Relaxed surfaces of CoSiN2 (I-42d)

Miller indices refer to the conventional cell with roughly a = 4.4 Å, c = 8.3 Å. A slab's termination, or an adsorbate's site, needn't be the most stable one. Unless it was free, the lattice is the bulk crystal's, which may come from another functional.

A (102) slab (10 Co, 20 N and 10 Si atoms), relaxed in r2SCAN+rVV10:
40
Lattice="4.3885 0 0 0 12.0674 0 0 0 20.3489" pbc="T T F"
N 3.416 1.592 6.972
N 3.62 4.492 7.051
N 3.114 10.515 7.116
Co 4.16 11.989 7.246
N 3.353 7.37 7.347
Co 4.222 9.103 7.329
Si 4.18 2.97 7.445
Si 4.209 5.96 7.546
N 1.198 6.067 8.523
Co 2.279 1.43 8.576
Si 2.221 7.487 8.64
Si 2.215 10.481 8.565
N 0.945 2.948 8.735
Co 2.274 4.396 8.706
N 1.314 8.963 8.659
N 1.135 11.836 8.742
N 3.307 10.562 9.996
Si 0.046 11.912 10.085
N 3.545 1.334 10.176
Co 4.35 5.832 10.196
N 3.069 7.368 10.176
Co 4.35 8.903 10.155
Si 0.046 2.823 10.267
N 3.306 4.173 10.355
N 1.135 2.9 11.61
Co 2.274 10.338 11.645
N 0.946 11.786 11.617
N 1.314 5.772 11.692
Si 2.221 7.248 11.712
Co 2.279 1.239 11.777
Si 2.215 4.255 11.787
N 1.198 8.668 11.828
Si 4.209 8.775 12.805
Si 4.181 11.764 12.908
Co 4.221 5.633 13.023
N 3.353 7.365 13.005
Co 4.161 2.745 13.107
N 3.114 4.22 13.235
N 3.62 10.243 13.302
N 3.416 1.074 13.381

A (102) slab with CO added as an adsorbate (1 C, 20 Co, 40 N, 1 O and 20 Si atoms, net moment 2 μB), relaxed in r2SCAN+rVV10 with the first 46 atoms held:
82
Lattice="8.7771 0 0 0 12.0674 0 0 0 20.3489" pbc="T T F"
N 3.416 1.592 5.722
N 7.804 1.592 5.722
N 3.62 4.492 5.801
N 8.008 4.492 5.801
N 3.114 10.515 5.866
N 7.502 10.515 5.866
Co 4.16 11.989 5.996
Co 8.549 11.989 5.996
N 3.353 7.37 6.097
N 7.741 7.37 6.097
Co 4.222 9.103 6.079
Co 8.611 9.103 6.079
Si 4.18 2.97 6.195
Si 8.569 2.97 6.195
Si 4.209 5.96 6.296
Si 8.597 5.96 6.296
Co 2.279 1.43 7.326
Co 6.667 1.43 7.326
N 1.198 6.067 7.273
N 5.587 6.067 7.273
Si 2.215 10.481 7.315
Si 6.604 10.481 7.315
Si 2.221 7.487 7.39
Si 6.61 7.487 7.39
N 1.314 8.963 7.409
N 5.703 8.963 7.409
N 0.945 2.948 7.485
N 5.334 2.948 7.485
Co 2.274 4.396 7.456
Co 6.662 4.396 7.456
N 1.135 11.836 7.492
N 5.524 11.836 7.492
N 3.307 10.562 8.746
N 7.695 10.562 8.746
Si 0.046 11.912 8.835
Si 4.435 11.912 8.835
N 3.545 1.334 8.926
N 7.934 1.334 8.926
Co 4.35 5.832 8.946
Co 8.739 5.832 8.946
N 3.069 7.368 8.926
N 7.458 7.368 8.926
Co 4.35 8.903 8.905
Co 8.738 8.903 8.905
Si 0.046 2.823 9.017
Si 4.434 2.823 9.017
N 3.307 4.173 9.1
N 7.689 4.166 9.111
N 1.142 2.87 10.35
N 0.948 11.747 10.304
Co 2.257 1.082 10.382
N 5.501 2.895 10.386
N 1.309 5.759 10.446
Co 2.268 10.354 10.365
N 5.266 11.819 10.424
Co 6.665 1.227 10.516
Si 2.206 4.23 10.522
Si 6.604 4.252 10.533
N 5.728 5.783 10.47
Si 2.212 7.24 10.455
Si 6.626 7.279 10.476
Co 6.728 10.403 10.499
N 1.205 8.668 10.558
N 5.598 8.697 10.597
Si 3.932 11.681 11.512
Si 4.206 8.747 11.555
Si 8.65 8.852 11.6
N 3.354 7.333 11.741
Co 4.225 5.621 11.78
Co 8.602 5.689 11.795
N 7.768 7.431 11.762
N 7.82 1.047 11.949
Co 4.097 2.64 11.858
N 3.15 4.184 11.944
N 7.596 4.184 11.93
Si 0.223 11.873 11.885
Co 8.608 2.676 12.04
N 3.552 10.17 12.088
N 8.189 10.357 12.105
N 3.172 0.936 12.313
C 1.791 0.951 12.6
O 1.339 2 13.157

A (102) slab with CO added as an adsorbate (1 C, 20 Co, 40 N, 1 O and 20 Si atoms), relaxed in r2SCAN+rVV10 with the first 46 atoms held:
82
Lattice="8.7771 0 0 0 12.0674 0 0 0 20.3489" pbc="T T F"
N 3.416 1.592 5.722
N 7.804 1.592 5.722
N 3.62 4.492 5.801
N 8.008 4.492 5.801
N 3.114 10.515 5.866
N 7.502 10.515 5.866
Co 4.16 11.989 5.996
Co 8.549 11.989 5.996
N 3.353 7.37 6.097
N 7.741 7.37 6.097
Co 4.222 9.103 6.079
Co 8.611 9.103 6.079
Si 4.18 2.97 6.195
Si 8.569 2.97 6.195
Si 4.209 5.96 6.296
Si 8.597 5.96 6.296
Co 2.279 1.43 7.326
Co 6.667 1.43 7.326
N 1.198 6.067 7.273
N 5.587 6.067 7.273
Si 2.215 10.481 7.315
Si 6.604 10.481 7.315
Si 2.221 7.487 7.39
Si 6.61 7.487 7.39
N 1.314 8.963 7.409
N 5.703 8.963 7.409
N 0.945 2.948 7.485
N 5.334 2.948 7.485
Co 2.274 4.396 7.456
Co 6.662 4.396 7.456
N 1.135 11.836 7.492
N 5.524 11.836 7.492
N 3.307 10.562 8.746
N 7.695 10.562 8.746
Si 0.046 11.912 8.835
Si 4.435 11.912 8.835
N 3.545 1.334 8.926
N 7.934 1.334 8.926
Co 4.35 5.832 8.946
Co 8.739 5.832 8.946
N 3.069 7.368 8.926
N 7.458 7.368 8.926
Co 4.35 8.903 8.905
Co 8.738 8.903 8.905
Si 0.046 2.823 9.017
Si 4.434 2.823 9.017
N 3.311 4.176 9.096
N 7.694 4.173 9.105
N 1.142 2.909 10.363
N 5.523 2.897 10.361
N 1.322 5.772 10.435
N 5.681 5.763 10.435
Co 2.272 10.335 10.394
Co 6.655 10.331 10.393
N 0.945 11.786 10.367
N 5.332 11.786 10.368
Co 2.278 1.241 10.526
Co 6.667 1.238 10.525
Si 2.227 4.262 10.52
Si 6.597 4.257 10.53
Si 6.595 7.239 10.457
Si 2.222 7.251 10.462
N 1.192 8.666 10.577
N 5.576 8.663 10.581
Si 4.192 8.761 11.557
Si 8.588 8.766 11.552
N 7.732 7.355 11.75
Si 4.176 11.763 11.656
Si 8.567 11.76 11.657
Co 8.619 5.626 11.757
N 3.333 7.356 11.762
Co 4.166 2.747 11.86
Co 8.549 2.749 11.854
N 3.183 4.264 11.931
N 7.499 4.221 11.978
Co 4.375 5.679 12.024
N 3.617 10.241 12.05
N 8.003 10.238 12.047
N 3.415 1.079 12.128
N 7.809 1.075 12.126
C 5.284 5.655 13.629
O 5.78 5.564 14.649

A (102) slab with CO added as an adsorbate (1 C, 20 Co, 40 N, 1 O and 20 Si atoms, net moment 2 μB), relaxed in r2SCAN+rVV10 with the first 46 atoms held:
82
Lattice="8.7771 0 0 0 12.0674 0 0 0 20.3489" pbc="T T F"
N 3.416 1.592 5.722
N 7.804 1.592 5.722
N 3.62 4.492 5.801
N 8.008 4.492 5.801
N 3.114 10.515 5.866
N 7.502 10.515 5.866
Co 4.16 11.989 5.996
Co 8.549 11.989 5.996
N 3.353 7.37 6.097
N 7.741 7.37 6.097
Co 4.222 9.103 6.079
Co 8.611 9.103 6.079
Si 4.18 2.97 6.195
Si 8.569 2.97 6.195
Si 4.209 5.96 6.296
Si 8.597 5.96 6.296
Co 2.279 1.43 7.326
Co 6.667 1.43 7.326
N 1.198 6.067 7.273
N 5.587 6.067 7.273
Si 2.215 10.481 7.315
Si 6.604 10.481 7.315
Si 2.221 7.487 7.39
Si 6.61 7.487 7.39
N 1.314 8.963 7.409
N 5.703 8.963 7.409
N 0.945 2.948 7.485
N 5.334 2.948 7.485
Co 2.274 4.396 7.456
Co 6.662 4.396 7.456
N 1.135 11.836 7.492
N 5.524 11.836 7.492
N 3.307 10.562 8.746
N 7.695 10.562 8.746
Si 0.046 11.912 8.835
Si 4.435 11.912 8.835
N 3.545 1.334 8.926
N 7.934 1.334 8.926
Co 4.35 5.832 8.946
Co 8.739 5.832 8.946
N 3.069 7.368 8.926
N 7.458 7.368 8.926
Co 4.35 8.903 8.905
Co 8.738 8.903 8.905
Si 0.046 2.823 9.017
Si 4.434 2.823 9.017
N 3.317 4.174 9.098
N 7.704 4.169 9.105
N 1.183 2.854 10.326
Co 2.21 1.067 10.429
N 5.534 2.9 10.353
N 1.327 5.76 10.448
Co 6.636 10.354 10.406
Co 2.286 10.451 10.45
N 0.869 11.784 10.418
N 5.305 11.805 10.364
Co 6.653 1.222 10.498
Si 2.228 4.241 10.519
Si 6.638 4.249 10.545
N 5.722 5.763 10.454
Si 6.616 7.247 10.466
Si 2.212 7.257 10.46
N 1.208 8.702 10.577
N 5.581 8.664 10.589
Si 4.028 11.764 11.52
Si 4.209 8.78 11.577
Si 8.608 8.771 11.56
N 7.762 7.351 11.746
Si 8.451 11.748 11.681
Co 8.592 5.604 11.786
Co 4.234 5.657 11.768
N 3.347 7.369 11.754
Co 4.352 2.792 11.947
N 3.195 4.19 11.93
Co 8.725 2.657 11.988
N 7.563 4.125 11.965
N 7.695 1.079 12.099
N 3.616 10.24 12.08
N 7.96 10.208 12.079
C 2.408 1.354 12.268
N 3.718 1.051 12.554
O 1.553 1.847 13.012

A (102) slab with CO added as an adsorbate (1 C, 20 Co, 40 N, 1 O and 20 Si atoms), relaxed in r2SCAN+rVV10 with the first 46 atoms held:
82
Lattice="8.7771 0 0 0 12.0674 0 0 0 20.3489" pbc="T T F"
N 3.416 1.592 5.722
N 7.804 1.592 5.722
N 3.62 4.492 5.801
N 8.008 4.492 5.801
N 3.114 10.515 5.866
N 7.502 10.515 5.866
Co 4.16 11.989 5.996
Co 8.549 11.989 5.996
N 3.353 7.37 6.097
N 7.741 7.37 6.097
Co 4.222 9.103 6.079
Co 8.611 9.103 6.079
Si 4.18 2.97 6.195
Si 8.569 2.97 6.195
Si 4.209 5.96 6.296
Si 8.597 5.96 6.296
Co 2.279 1.43 7.326
Co 6.667 1.43 7.326
N 1.198 6.067 7.273
N 5.587 6.067 7.273
Si 2.215 10.481 7.315
Si 6.604 10.481 7.315
Si 2.221 7.487 7.39
Si 6.61 7.487 7.39
N 1.314 8.963 7.409
N 5.703 8.963 7.409
N 0.945 2.948 7.485
N 5.334 2.948 7.485
Co 2.274 4.396 7.456
Co 6.662 4.396 7.456
N 1.135 11.836 7.492
N 5.524 11.836 7.492
N 3.307 10.562 8.746
N 7.695 10.562 8.746
Si 0.046 11.912 8.835
Si 4.435 11.912 8.835
N 3.545 1.334 8.926
N 7.934 1.334 8.926
Co 4.35 5.832 8.946
Co 8.739 5.832 8.946
N 3.069 7.368 8.926
N 7.458 7.368 8.926
Co 4.35 8.903 8.905
Co 8.738 8.903 8.905
Si 0.046 2.823 9.017
Si 4.434 2.823 9.017
N 3.315 4.17 9.1
N 7.691 4.173 9.119
N 1.169 2.86 10.358
N 5.522 2.881 10.366
Co 2.285 10.346 10.404
Co 6.631 10.405 10.412
N 0.935 11.783 10.364
N 5.31 11.836 10.369
Co 2.32 1.132 10.507
Co 6.674 1.212 10.527
Si 2.246 4.219 10.539
Si 6.589 4.264 10.545
N 1.349 5.751 10.477
N 5.682 5.781 10.455
Si 2.231 7.257 10.472
Si 6.588 7.266 10.463
N 1.19 8.669 10.575
N 5.579 8.707 10.586
Si 8.589 8.774 11.553
Si 4.194 8.873 11.568
Si 8.547 11.759 11.643
Si 4.064 11.967 11.635
N 7.736 7.36 11.747
Co 8.566 2.771 11.844
Co 8.611 5.618 11.76
Co 4.18 5.668 11.827
N 3.365 7.424 11.763
Co 4.278 2.568 11.933
N 3.256 4.089 11.918
N 7.48 4.219 11.998
N 3.607 10.358 12.033
N 7.848 1.096 12.136
N 7.998 10.24 12.061
N 4.818 0.849 12.956
C 5.56 0.621 13.904
O 6.203 0.426 14.844

A (102) slab (20 Co, 40 N and 20 Si atoms), relaxed in r2SCAN+rVV10 with the first 46 atoms held:
80
Lattice="8.7771 0 0 0 12.0674 0 0 0 20.3489" pbc="T T F"
N 3.416 1.592 5.722
N 7.804 1.592 5.722
N 3.62 4.492 5.801
N 8.008 4.492 5.801
N 3.114 10.515 5.866
N 7.502 10.515 5.866
Co 4.16 11.989 5.996
Co 8.549 11.989 5.996
N 3.353 7.37 6.097
N 7.741 7.37 6.097
Co 4.222 9.103 6.079
Co 8.611 9.103 6.079
Si 4.18 2.97 6.195
Si 8.569 2.97 6.195
Si 4.209 5.96 6.296
Si 8.597 5.96 6.296
Co 2.279 1.43 7.326
Co 6.667 1.43 7.326
N 1.198 6.067 7.273
N 5.587 6.067 7.273
Si 2.215 10.481 7.315
Si 6.604 10.481 7.315
Si 2.221 7.487 7.39
Si 6.61 7.487 7.39
N 1.314 8.963 7.409
N 5.703 8.963 7.409
N 0.945 2.948 7.485
N 5.334 2.948 7.485
Co 2.274 4.396 7.456
Co 6.662 4.396 7.456
N 1.135 11.836 7.492
N 5.524 11.836 7.492
N 3.307 10.562 8.746
N 7.695 10.562 8.746
Si 0.046 11.912 8.835
Si 4.435 11.912 8.835
N 3.545 1.334 8.926
N 7.934 1.334 8.926
Co 4.35 5.832 8.946
Co 8.739 5.832 8.946
N 3.069 7.368 8.926
N 7.458 7.368 8.926
Co 4.35 8.903 8.905
Co 8.738 8.903 8.905
Si 0.046 2.823 9.017
Si 4.434 2.823 9.017
N 3.306 4.173 9.106
N 7.695 4.173 9.106
N 1.135 2.9 10.36
N 5.524 2.9 10.36
N 1.314 5.772 10.442
N 5.703 5.772 10.442
Co 2.275 10.337 10.395
Co 6.662 10.337 10.394
N 0.946 11.786 10.367
N 5.335 11.786 10.367
Co 2.28 1.239 10.526
Co 6.668 1.24 10.527
Si 2.215 4.255 10.537
Si 6.603 4.255 10.537
Si 2.221 7.248 10.462
Si 6.61 7.248 10.462
N 1.198 8.668 10.578
N 5.586 8.668 10.578
Si 4.209 8.774 11.555
Si 8.597 8.775 11.555
Si 4.181 11.764 11.658
Si 8.571 11.764 11.658
Co 4.221 5.633 11.773
Co 8.61 5.632 11.773
N 3.352 7.365 11.755
N 7.742 7.365 11.755
Co 4.161 2.745 11.857
Co 8.55 2.747 11.857
N 3.115 4.219 11.984
N 7.501 4.22 11.985
N 3.416 1.074 12.13
N 7.808 1.075 12.129
N 3.62 10.243 12.052
N 8.009 10.243 12.052

A (102) slab (20 Co, 40 N and 20 Si atoms), relaxed in HSE06+D4 with the first 46 atoms held:
80
Lattice="8.7771 0 0 0 12.0674 0 0 0 20.3489" pbc="T T F"
N 3.416 1.592 5.722
N 7.804 1.592 5.722
N 3.62 4.492 5.801
N 8.008 4.492 5.801
N 3.114 10.515 5.866
N 7.502 10.515 5.866
Co 4.16 11.989 5.996
Co 8.549 11.989 5.996
N 3.353 7.37 6.097
N 7.741 7.37 6.097
Co 4.222 9.103 6.079
Co 8.611 9.103 6.079
Si 4.18 2.97 6.195
Si 8.569 2.97 6.195
Si 4.209 5.96 6.296
Si 8.597 5.96 6.296
Co 2.279 1.43 7.326
Co 6.667 1.43 7.326
N 1.198 6.067 7.273
N 5.587 6.067 7.273
Si 2.215 10.481 7.315
Si 6.604 10.481 7.315
Si 2.221 7.487 7.39
Si 6.61 7.487 7.39
N 1.314 8.963 7.409
N 5.703 8.963 7.409
N 0.945 2.948 7.485
N 5.334 2.948 7.485
Co 2.274 4.396 7.456
Co 6.662 4.396 7.456
N 1.135 11.836 7.492
N 5.524 11.836 7.492
N 3.307 10.562 8.746
N 7.695 10.562 8.746
Si 0.046 11.912 8.835
Si 4.435 11.912 8.835
N 3.545 1.334 8.926
N 7.934 1.334 8.926
Co 4.35 5.832 8.946
Co 8.739 5.832 8.946
N 3.069 7.368 8.926
N 7.458 7.368 8.926
Co 4.35 8.903 8.905
Co 8.738 8.903 8.905
Si 0.046 2.823 9.017
Si 4.434 2.823 9.017
N 3.307 4.162 9.105
N 7.696 4.162 9.105
N 1.125 2.907 10.357
N 5.513 2.907 10.357
N 1.324 5.761 10.442
N 5.712 5.761 10.442
Co 2.24 10.31 10.387
Co 6.629 10.31 10.387
N 0.93 11.772 10.363
N 5.319 11.772 10.363
Co 2.26 1.253 10.523
Co 6.648 1.253 10.523
Si 2.223 4.244 10.535
Si 6.611 4.244 10.535
Si 2.217 7.231 10.453
Si 6.605 7.231 10.453
N 1.182 8.63 10.586
N 5.571 8.63 10.586
Si 4.225 8.737 11.583
Si 8.613 8.737 11.583
Si 4.199 11.734 11.662
Si 8.588 11.734 11.662
Co 4.253 5.635 11.833
Co 8.642 5.635 11.833
N 3.339 7.357 11.751
N 7.728 7.357 11.751
Co 4.178 2.702 11.912
Co 8.567 2.702 11.912
N 3.109 4.205 11.969
N 7.498 4.205 11.969
N 3.633 10.208 12.021
N 8.022 10.208 12.021
N 3.416 1.002 12.148
N 7.804 1.002 12.148

A (102) slab with CO added as an adsorbate (1 C, 20 Co, 40 N, 1 O and 20 Si atoms), relaxed in HSE06+D4 with the first 46 atoms held:
82
Lattice="8.7771 0 0 0 12.0674 0 0 0 20.3489" pbc="T T F"
N 3.416 1.592 5.722
N 7.804 1.592 5.722
N 3.62 4.492 5.801
N 8.008 4.492 5.801
N 3.114 10.515 5.866
N 7.502 10.515 5.866
Co 4.16 11.989 5.996
Co 8.549 11.989 5.996
N 3.353 7.37 6.097
N 7.741 7.37 6.097
Co 4.222 9.103 6.079
Co 8.611 9.103 6.079
Si 4.18 2.97 6.195
Si 8.569 2.97 6.195
Si 4.209 5.96 6.296
Si 8.597 5.96 6.296
Co 2.279 1.43 7.326
Co 6.667 1.43 7.326
N 1.198 6.067 7.273
N 5.587 6.067 7.273
Si 2.215 10.481 7.315
Si 6.604 10.481 7.315
Si 2.221 7.487 7.39
Si 6.61 7.487 7.39
N 1.314 8.963 7.409
N 5.703 8.963 7.409
N 0.945 2.948 7.485
N 5.334 2.948 7.485
Co 2.274 4.396 7.456
Co 6.662 4.396 7.456
N 1.135 11.836 7.492
N 5.524 11.836 7.492
N 3.307 10.562 8.746
N 7.695 10.562 8.746
Si 0.046 11.912 8.835
Si 4.435 11.912 8.835
N 3.545 1.334 8.926
N 7.934 1.334 8.926
Co 4.35 5.832 8.946
Co 8.739 5.832 8.946
N 3.069 7.368 8.926
N 7.458 7.368 8.926
Co 4.35 8.903 8.905
Co 8.738 8.903 8.905
Si 0.046 2.823 9.017
Si 4.434 2.823 9.017
N 3.31 4.163 9.094
N 7.696 4.161 9.106
N 1.129 2.917 10.362
N 5.513 2.905 10.357
N 1.327 5.761 10.434
N 5.699 5.753 10.432
Si 6.593 7.224 10.447
Co 2.238 10.306 10.387
Co 6.624 10.305 10.387
N 0.928 11.769 10.364
N 5.316 11.77 10.365
Co 2.256 1.253 10.519
Co 6.645 1.251 10.522
Si 6.605 4.245 10.529
Si 2.237 4.252 10.524
Si 2.221 7.23 10.455
N 1.177 8.625 10.587
N 5.562 8.625 10.589
Si 4.208 8.727 11.58
Si 8.605 8.729 11.58
N 7.717 7.348 11.75
Si 4.194 11.733 11.661
Si 8.584 11.73 11.66
Co 8.65 5.627 11.808
N 3.326 7.347 11.76
Co 4.162 2.706 11.895
Co 8.559 2.706 11.904
N 3.162 4.249 11.932
N 7.486 4.209 11.971
Co 4.378 5.669 12.02
N 3.629 10.206 12.018
N 8.017 10.203 12.018
N 3.413 1.004 12.146
N 7.806 1.002 12.146
C 5.385 5.647 13.678
O 5.904 5.594 14.673
